Relaxed structures from a DFT study of one Ar atom in amorphous sp²-bonded BN

They can include metastable forms, forms that only their symmetry keeps from distorting, and reference structures, such as a clean host or a free molecule. Many lattices were held, and may come from another functional. Learned potentials proposed many of the starting structures, and made any amorphous part.

A cell of the film with one added Ar (1 Ar, 66 B and 66 N atoms), relaxed in r2SCAN+rVV10:
133
Lattice="10.7095 0.0371 0.2202 0.0365 11.1966 -0.1122 0.2202 -0.1127 10.8775" pbc="T T T"
N 2.169 4.285 0.029
N 4.5 5.305 0.062
N 5.901 3.225 0.175
N 3.967 1.605 0.275
N 2.653 7.03 0.336
N 6.737 0.862 0.431
B 6.994 2.318 0.499
B 9.314 7.535 0.475
B 9.755 3.089 0.573
B 5.712 4.612 0.607
B 3.455 8.191 0.57
N 10.302 1.654 0.847
N 8.217 2.969 0.832
B 3.527 5.992 0.92
N 5.87 9.758 0.875
B 9.811 9.863 0.892
N 8.547 6.469 1.197
N 10.117 8.464 1.249
B 2.261 3.558 1.261
B 6.597 11.009 1.29
B 0.687 1.577 1.498
B 3.797 1.935 1.67
N 6.505 5.08 1.75
B 5.601 8.577 1.729
N 9.765 4.215 1.839
B 7.176 6.4 1.757
N 4.207 8.167 1.82
N 3.583 3.385 1.891
B 9.606 5.722 1.873
N 1.168 2.912 1.987
B 8.394 3.568 2.063
N 9.644 10.642 2.115
N 1.184 0.393 2.201
N 3.605 5.789 2.369
N 6.549 7.589 2.401
B 0.132 3.746 2.498
B 10.699 7.951 2.538
N 7.226 11.14 2.619
B 4.083 4.432 2.693
N 10.559 6.485 2.687
N 3.628 1.027 2.77
B 3.712 7.148 2.817
B 8.436 10.393 2.857
B 10.714 11.067 2.909
B 2.405 0.306 3.007
B 6.453 4.191 2.977
N 7.662 3.471 3.324
N 0.898 8.541 3.323
N 5.199 4.053 3.608
B 0.33 5.778 3.673
B 6.002 7.687 3.773
B 1.085 9.902 3.91
B 6.767 0.566 3.954
B 4.349 1.272 4.04
N 10.787 4.386 4
N 2.364 10.629 4.042
B 1.714 7.578 4.098
N 3.144 7.607 4.105
N 8.534 9.572 4.051
N 6.115 9.063 4.251
N 5.389 0.311 4.409
N 10.656 10.825 4.393
B 8.092 2.702 4.532
N 1.085 6.436 4.723
N 5.305 6.767 4.653
B 5.2 10.087 4.665
N 7.752 1.343 4.849
B 7.456 8.993 4.782
B 4.674 3.602 4.899
B 9.417 10.295 4.911
N 3.962 2.355 4.969
B 4.037 7.327 5.143
B 10.277 4.101 5.286
B 3.059 10.791 5.306
B 5.747 5.677 5.454
N 4.105 9.832 5.529
N 8.886 3.499 5.57
N 7.18 5.741 5.786
B 1.41 5.585 5.897
N 4.758 4.602 5.963
N 0.394 4.599 6.092
N 7.749 8.36 6.098
B 8.205 0.788 6.229
B 3.269 1.986 6.193
N 8.79 10.619 6.22
B 7.884 4.57 6.261
N 2.91 0.588 6.467
B 7.598 6.994 6.583
N 3.831 7.652 6.565
B 3.864 9.078 6.717
B 3.514 4.453 6.758
Ar 0.693 8.943 6.758
N 2.524 5.588 6.909
B 8.35 9.401 6.957
N 3.156 3.039 7.19
B 8.919 2.972 7.191
N 8.25 1.661 7.351
B 3.004 6.899 7.442
N 8.061 4.208 7.595
B 10.66 4.369 7.639
B 3.249 0.046 7.799
N 10.286 3.03 7.846
N 8.077 6.737 7.931
N 3.437 9.774 7.916
B 8.646 5.415 8.102
N 10.056 5.435 8.413
N 8.706 9.085 8.352
B 3.471 2.481 8.489
B 8.53 1.06 8.624
N 3.444 1.04 8.818
N 2.744 7.495 8.77
B 8.746 7.722 8.757
N 7.755 11.129 8.936
B 3.369 8.831 9.053
B 10.269 2.702 9.22
B 8.796 10.145 9.336
N 4.213 3.316 9.408
B 10.494 6.28 9.433
N 9.559 1.465 9.528
N 5.356 10.873 9.672
N 1.054 5.871 9.83
B 2.212 6.767 9.93
N 9.59 7.333 9.895
B 6.668 0.17 9.991
B 4.221 0.63 9.974
B 1.1 4.491 10.237
N 10.723 3.553 10.289
B 3.758 4.354 10.268
N 3.924 9.048 10.408
B 4.879 2.628 10.514
N 9.669 10.419 10.518
B 5.129 9.836 10.63
B 9.893 0.701 10.715

A cell of the film with one added Ar (1 Ar, 66 B and 66 N atoms), relaxed in r2SCAN+rVV10:
133
Lattice="10.7095 0.0371 0.2202 0.0365 11.1966 -0.1122 0.2202 -0.1127 10.8775" pbc="T T T"
N 2.17 4.203 0.038
N 4.486 5.232 0.096
N 5.903 3.18 0.179
N 3.964 1.578 0.272
N 2.668 6.984 0.331
N 6.732 0.811 0.386
B 9.334 7.491 0.432
B 6.995 2.265 0.479
B 9.746 3.032 0.556
B 5.712 4.561 0.621
B 3.396 8.187 0.587
N 10.298 1.602 0.829
N 8.215 2.915 0.823
B 3.535 5.954 0.937
N 5.802 9.744 0.878
B 9.818 9.822 0.867
N 8.537 6.453 1.168
N 10.128 8.425 1.221
B 2.258 3.504 1.283
B 6.564 10.979 1.263
B 0.685 1.528 1.478
B 3.802 1.904 1.673
N 6.519 5.047 1.747
B 7.165 6.382 1.744
B 5.553 8.561 1.734
N 9.758 4.192 1.814
N 4.16 8.155 1.835
N 3.576 3.348 1.925
B 9.592 5.697 1.855
N 1.15 2.86 1.988
B 8.386 3.541 2.042
N 9.65 10.61 2.084
N 1.203 0.341 2.168
N 3.607 5.763 2.385
N 6.512 7.561 2.393
B 0.118 3.715 2.477
B 10.69 7.919 2.523
N 7.211 11.128 2.583
B 4.084 4.402 2.712
N 10.534 6.459 2.687
N 3.637 0.991 2.767
B 3.686 7.124 2.829
B 8.431 10.393 2.816
B 10.731 11.019 2.874
B 2.419 0.259 2.987
B 6.462 4.166 2.981
N 7.668 3.438 3.313
N 0.896 8.5 3.316
N 5.211 4.036 3.619
B 0.299 5.753 3.675
B 5.985 7.666 3.779
B 6.762 0.534 3.933
B 1.099 9.862 3.892
B 4.351 1.247 4.041
N 10.775 4.362 3.975
N 8.525 9.583 4.011
N 2.379 10.583 4.025
B 1.693 7.539 4.114
N 3.125 7.566 4.124
N 6.108 9.045 4.243
N 5.39 0.285 4.415
N 10.675 10.789 4.358
B 8.104 2.656 4.508
N 1.049 6.406 4.745
N 5.302 6.759 4.689
B 7.461 8.989 4.745
B 5.197 10.066 4.681
N 7.758 1.301 4.823
B 4.688 3.578 4.91
B 9.433 10.277 4.866
N 3.967 2.335 4.967
B 4.021 7.303 5.166
B 10.311 4.021 5.265
B 3.052 10.771 5.301
N 8.911 3.436 5.547
B 5.764 5.657 5.462
N 4.102 9.821 5.553
N 7.212 5.704 5.746
B 1.418 5.527 5.888
N 4.777 4.578 5.977
N 7.8 8.345 6.04
N 0.466 4.47 6.06
B 8.214 0.749 6.204
B 3.259 1.968 6.185
B 7.921 4.531 6.224
N 8.839 10.602 6.181
N 2.875 0.578 6.454
B 7.712 6.963 6.488
N 3.78 7.644 6.58
B 3.802 9.068 6.729
B 3.524 4.432 6.762
N 2.521 5.56 6.908
B 8.44 9.367 6.899
B 8.93 2.911 7.173
N 3.156 3.019 7.186
N 8.221 1.614 7.338
B 2.955 6.886 7.451
N 8.115 4.181 7.561
B 10.737 4.253 7.611
B 3.182 0.037 7.795
N 10.3 2.933 7.825
N 8.313 6.708 7.77
N 3.327 9.764 7.915
B 8.774 5.369 8.015
N 8.855 9.054 8.276
N 10.168 5.341 8.378
B 3.468 2.458 8.483
B 8.496 0.997 8.605
B 8.919 7.685 8.653
N 3.41 1.022 8.816
N 2.674 7.485 8.779
N 7.742 11.03 8.9
B 3.259 8.84 9.07
B 10.252 2.635 9.207
Ar 5.935 7.248 9.271
B 8.832 10.091 9.289
N 4.226 3.285 9.397
B 10.55 6.188 9.413
N 9.51 1.417 9.523
N 5.322 10.83 9.653
N 1.081 5.788 9.851
B 2.205 6.715 9.94
N 9.647 7.256 9.851
B 6.653 0.096 9.958
B 4.197 0.603 9.965
B 1.109 4.407 10.241
N 10.719 3.485 10.271
B 3.751 4.293 10.284
N 3.801 9.084 10.441
B 4.885 2.589 10.505
N 9.669 10.37 10.496
B 5.047 9.83 10.642
B 9.873 0.65 10.702

A cell of the film with one added Ar (1 Ar, 66 B and 66 N atoms), relaxed in r2SCAN+rVV10:
133
Lattice="10.7095 0.0371 0.2202 0.0365 11.1966 -0.1122 0.2202 -0.1127 10.8775" pbc="T T T"
N 2.169 4.321 0.054
N 4.505 5.321 0.066
N 5.896 3.236 0.16
N 3.97 1.616 0.278
N 2.659 7.053 0.33
N 6.752 0.866 0.398
B 6.991 2.325 0.483
B 9.288 7.529 0.501
B 9.745 3.091 0.591
B 5.706 4.616 0.619
B 3.443 8.227 0.556
N 8.207 2.981 0.834
N 5.867 9.766 0.839
N 10.287 1.659 0.873
B 3.532 6.015 0.92
B 9.825 9.853 0.875
N 10.127 8.454 1.24
B 2.269 3.577 1.273
N 8.524 6.482 1.256
B 6.606 11.009 1.258
B 0.689 1.587 1.501
B 3.804 1.956 1.67
B 5.583 8.599 1.717
N 6.486 5.073 1.778
B 7.147 6.402 1.796
N 4.191 8.205 1.805
N 3.592 3.408 1.895
N 9.748 4.218 1.876
B 9.595 5.728 1.909
N 1.171 2.922 1.98
B 8.379 3.566 2.074
N 9.658 10.632 2.097
N 1.197 0.4 2.191
N 3.618 5.819 2.373
N 6.5 7.597 2.429
B 0.143 3.757 2.504
B 10.721 7.955 2.525
N 7.235 11.117 2.594
B 4.086 4.455 2.705
N 10.574 6.494 2.693
N 3.636 1.051 2.77
B 3.719 7.183 2.809
B 8.446 10.363 2.831
B 10.73 11.054 2.887
B 2.419 0.32 2.998
B 6.439 4.177 3.007
N 7.647 3.445 3.337
N 0.944 8.547 3.29
N 5.183 4.056 3.641
B 0.366 5.805 3.675
N 0.144 4.374 3.78
B 5.982 7.705 3.814
B 6.797 0.557 3.93
B 1.118 9.902 3.888
B 4.342 1.3 4.049
N 8.546 9.513 4.003
N 2.383 10.644 4.035
B 1.751 7.604 4.093
N 3.183 7.643 4.109
N 6.109 9.084 4.3
N 5.413 0.355 4.399
N 10.671 10.789 4.366
B 8.136 2.671 4.524
N 1.109 6.479 4.728
N 5.321 6.78 4.725
B 5.212 10.137 4.694
N 7.83 1.299 4.825
B 7.47 8.965 4.776
B 4.625 3.606 4.924
B 9.447 10.215 4.861
N 3.89 2.367 4.981
B 4.045 7.352 5.172
B 10.312 4.128 5.274
B 3.033 10.835 5.323
N 8.949 3.478 5.546
B 5.742 5.656 5.489
N 4.111 9.918 5.57
N 7.183 5.676 5.796
B 1.408 5.631 5.908
N 4.722 4.598 5.991
N 0.386 4.656 6.093
N 7.791 8.295 6.073
B 8.358 0.729 6.174
B 3.168 2.015 6.203
N 8.85 10.531 6.174
B 7.919 4.516 6.255
N 2.795 0.623 6.485
B 7.611 6.94 6.578
N 3.778 7.711 6.575
B 3.799 9.137 6.726
B 3.472 4.47 6.786
N 2.506 5.624 6.935
B 8.412 9.335 6.925
B 9.059 2.943 7.167
N 3.072 3.063 7.213
N 8.52 1.583 7.285
Ar 5.791 1.67 7.3
B 2.96 6.947 7.456
N 8.134 4.146 7.584
B 10.709 4.401 7.655
B 3.113 0.085 7.824
N 10.406 3.048 7.866
N 8.064 6.694 7.938
N 3.314 9.818 7.917
B 8.663 5.38 8.106
N 8.745 9.052 8.332
N 10.068 5.443 8.43
B 3.378 2.501 8.52
B 8.648 1.025 8.59
N 2.676 7.539 8.778
B 8.732 7.692 8.76
N 3.325 1.057 8.864
N 7.759 -0.063 9.012
B 3.292 8.877 9.055
B 10.328 2.709 9.24
B 8.823 10.13 9.31
N 4.173 3.328 9.415
N 9.613 1.469 9.537
B 10.471 6.283 9.465
N 5.353 10.908 9.634
B 6.687 0.183 9.948
N 1.032 5.893 9.87
B 2.183 6.794 9.944
N 9.539 7.309 9.926
B 4.187 0.645 9.97
N 10.731 3.565 10.325
B 3.751 4.375 10.28
B 1.095 4.516 10.274
N 3.895 9.091 10.393
B 4.869 2.641 10.505
N 9.682 10.414 10.505
B 5.12 9.864 10.594
B 9.905 0.701 10.727

A cell of the film (66 B and 66 N atoms), relaxed in r2SCAN+rVV10:
132
Lattice="10.7095 0.0371 0.2202 0.0365 11.1966 -0.1122 0.2202 -0.1127 10.8775" pbc="T T T"
B 4.377 2.676 0.066
N 5.813 3.113 0.302
N 3.959 1.221 0.361
N 2.579 6.999 0.413
B 9.214 7.558 0.366
N 6.778 0.795 0.464
B 6.952 2.289 0.548
N 1.924 4.569 0.481
B 5.639 4.573 0.544
B 9.758 3.147 0.576
B 3.601 7.97 0.601
N 10.395 1.736 0.805
B 3.077 5.611 0.78
N 8.21 2.947 0.868
B 9.684 10.003 0.874
N 8.51 6.379 0.962
N 5.978 9.656 0.957
N 9.791 8.577 1.212
B 6.587 10.978 1.34
B 2.168 3.485 1.35
B 0.711 1.562 1.528
N 3.597 3.113 1.577
B 3.731 1.619 1.677
N 6.462 5.062 1.718
B 9.546 5.713 1.715
B 7.197 6.323 1.694
B 5.751 8.406 1.718
N 9.786 4.22 1.803
N 4.442 7.825 1.767
B 8.397 3.577 2.083
N 9.538 10.771 2.109
N 1.173 0.331 2.181
N 1.162 2.826 2.162
N 3.529 5.481 2.255
N 6.793 7.544 2.441
B 0.148 3.78 2.469
B 4.076 4.22 2.506
B 10.378 8.074 2.452
N 10.36 6.584 2.576
N 7.09 0.012 2.813
B 3.918 6.777 2.826
N 3.59 0.867 2.892
B 6.421 4.173 2.945
B 8.371 10.523 2.909
B 10.634 11.175 2.876
B 2.338 0.202 3.065
N 0.542 8.717 3.213
N 7.702 3.569 3.373
N 5.135 3.908 3.486
B 0.105 5.889 3.527
N 0.118 4.482 3.698
N 2.78 7.622 3.682
B 6.035 7.667 3.678
B 1.414 7.739 3.804
B 0.873 9.983 3.882
B 6.693 0.568 4.072
B 4.336 1.126 4.121
N 8.518 9.763 4.138
N 2.241 10.494 4.088
N 4.858 6.929 4.178
N 6.197 8.946 4.322
N 10.589 11.059 4.371
B 8.201 2.722 4.522
B 3.798 7.982 4.494
N 5.33 0.109 4.568
N 0.711 6.724 4.621
B 5.228 9.907 4.687
B 4.565 3.621 4.797
N 7.622 1.423 4.903
B 7.498 9.12 4.854
N 4.08 2.258 4.991
B 9.39 10.54 4.956
B 10.479 3.938 5.183
N 3.97 9.246 5.338
B 3.041 10.483 5.27
N 9.32 3.173 5.433
B 0.931 5.768 5.513
B 4.948 6.196 5.697
N 4.445 4.67 5.811
N 0.656 4.574 6.045
N 6.493 6.274 6.095
B 3.551 1.768 6.241
N 7.7 8.66 6.218
B 8.141 0.947 6.275
N 8.864 10.848 6.287
N 3.246 0.286 6.414
B 7.095 5.154 6.563
N 4.16 7.135 6.716
B 7.349 7.364 6.739
B 4.03 8.588 6.724
B 8.983 3.055 6.956
B 8.434 9.641 7.014
B 3.937 4.165 7.099
N 8.047 4.489 7.223
N 3.547 2.741 7.297
N 8.184 1.869 7.365
B 10.708 4.496 7.552
B 3.594 10.94 7.648
N 10.211 3.229 7.824
N 3.769 9.458 7.846
B 8.697 5.647 7.857
B 3.648 6.506 7.945
N 8.085 6.955 7.916
N 3.874 5.091 8.235
N 10.113 5.647 8.171
N 8.896 9.251 8.336
B 8.537 1.247 8.617
B 3.636 2.183 8.632
B 8.86 7.889 8.711
N 3.611 0.714 8.831
N 2.927 7.372 8.865
N 7.805 0.059 9.014
B 3.605 8.644 9.096
B 10.229 2.9 9.204
B 10.541 6.359 9.325
B 8.919 10.311 9.305
N 9.599 1.621 9.49
B 4.221 4.483 9.544
N 4.05 3.061 9.668
N 5.546 10.669 9.689
N 1.055 5.932 9.769
N 9.663 7.404 9.814
B 6.77 0.132 10.013
B 4.358 0.362 10.022
B 2.221 6.778 9.995
N 10.689 3.694 10.304
B 1.058 4.63 10.402
N 4.119 8.861 10.449
N 9.751 10.572 10.486
B 9.979 0.835 10.655
B 5.303 9.664 10.674
N 4.737 5.145 10.754

A cell of the film (66 B and 66 N atoms), relaxed in r2SCAN+rVV10:
132
Lattice="10.7095 0.0371 0.2202 0.0365 11.1966 -0.1122 0.2202 -0.1127 10.8775" pbc="T T T"
N 2.172 4.264 0.017
N 4.502 5.291 0.051
N 5.906 3.211 0.165
N 3.979 1.589 0.26
N 2.653 7.015 0.319
N 6.745 0.842 0.405
B 6.997 2.299 0.487
B 9.31 7.522 0.484
B 9.753 3.074 0.574
B 5.713 4.598 0.6
B 3.445 8.184 0.552
N 10.307 1.644 0.844
N 8.217 2.95 0.836
B 3.529 5.98 0.906
N 5.859 9.745 0.858
B 9.825 9.853 0.891
N 8.54 6.462 1.212
B 2.265 3.547 1.255
N 10.115 8.452 1.255
B 6.595 10.994 1.27
B 0.696 1.571 1.49
B 3.81 1.925 1.655
N 6.5 5.069 1.745
B 5.587 8.568 1.718
N 9.762 4.205 1.844
B 7.165 6.392 1.761
N 4.194 8.161 1.804
N 3.59 3.374 1.88
B 9.599 5.712 1.884
N 1.171 2.907 1.986
B 8.391 3.553 2.064
N 9.657 10.64 2.109
N 1.203 0.385 2.183
N 3.605 5.78 2.356
N 6.532 7.583 2.404
B 0.133 3.739 2.5
B 10.693 7.942 2.544
N 7.226 11.13 2.601
B 4.084 4.424 2.684
N 10.551 6.477 2.7
N 3.646 1.02 2.758
B 3.702 7.141 2.802
B 8.444 10.396 2.845
B 10.735 11.059 2.895
B 2.425 0.293 2.988
B 6.449 4.183 2.975
N 7.655 3.459 3.324
N 0.899 8.529 3.326
N 5.196 4.051 3.606
B 0.319 5.774 3.687
B 5.999 7.687 3.782
B 6.773 0.552 3.942
B 1.103 9.891 3.899
B 4.358 1.267 4.034
N 10.787 4.379 4.004
N 8.544 9.583 4.041
N 2.386 10.612 4.02
B 1.71 7.566 4.104
N 3.139 7.592 4.093
N 6.128 9.059 4.266
N 5.398 0.306 4.409
N 10.682 10.818 4.381
B 8.089 2.688 4.529
N 1.07 6.436 4.743
N 5.301 6.769 4.667
B 5.211 10.084 4.676
N 7.765 1.324 4.838
B 7.476 8.993 4.778
B 4.672 3.599 4.897
B 9.444 10.293 4.893
N 3.963 2.35 4.961
B 4.025 7.318 5.14
B 10.27 4.088 5.288
B 3.062 10.788 5.293
B 5.747 5.678 5.463
N 4.108 9.833 5.533
N 8.878 3.486 5.57
N 7.183 5.739 5.785
B 1.398 5.572 5.907
N 4.757 4.598 5.964
N 0.385 4.582 6.097
N 7.794 8.354 6.085
B 8.224 0.77 6.22
B 3.262 1.981 6.181
N 8.843 10.615 6.207
B 7.879 4.562 6.259
N 2.89 0.587 6.451
B 7.618 6.993 6.577
N 3.785 7.651 6.554
B 3.817 9.075 6.707
B 3.51 4.445 6.757
N 2.513 5.572 6.914
B 8.432 9.385 6.933
N 3.152 3.03 7.182
B 8.904 2.956 7.194
N 8.238 1.639 7.349
B 2.967 6.895 7.437
N 8.049 4.199 7.594
B 10.649 4.351 7.642
B 3.211 0.044 7.787
N 10.27 3.013 7.847
N 8.086 6.736 7.927
N 3.365 9.771 7.899
B 8.638 5.405 8.103
N 8.826 9.069 8.313
N 10.047 5.417 8.418
B 3.47 2.47 8.479
B 8.527 1.029 8.617
B 8.789 7.713 8.742
N 3.435 1.03 8.807
N 2.696 7.496 8.76
N 7.775 11.071 8.921
B 3.32 8.832 9.041
B 10.254 2.687 9.221
B 8.851 10.121 9.315
N 4.22 3.303 9.395
B 10.486 6.255 9.443
N 9.543 1.45 9.531
N 5.36 10.856 9.644
N 1.046 5.848 9.835
B 2.194 6.753 9.924
N 9.587 7.31 9.907
B 6.681 0.134 9.969
B 4.225 0.616 9.955
B 1.099 4.469 10.235
N 10.717 3.535 10.288
B 3.761 4.337 10.257
N 3.904 9.044 10.388
B 4.888 2.613 10.498
N 9.694 10.404 10.514
B 5.12 9.823 10.607
B 9.896 0.687 10.714
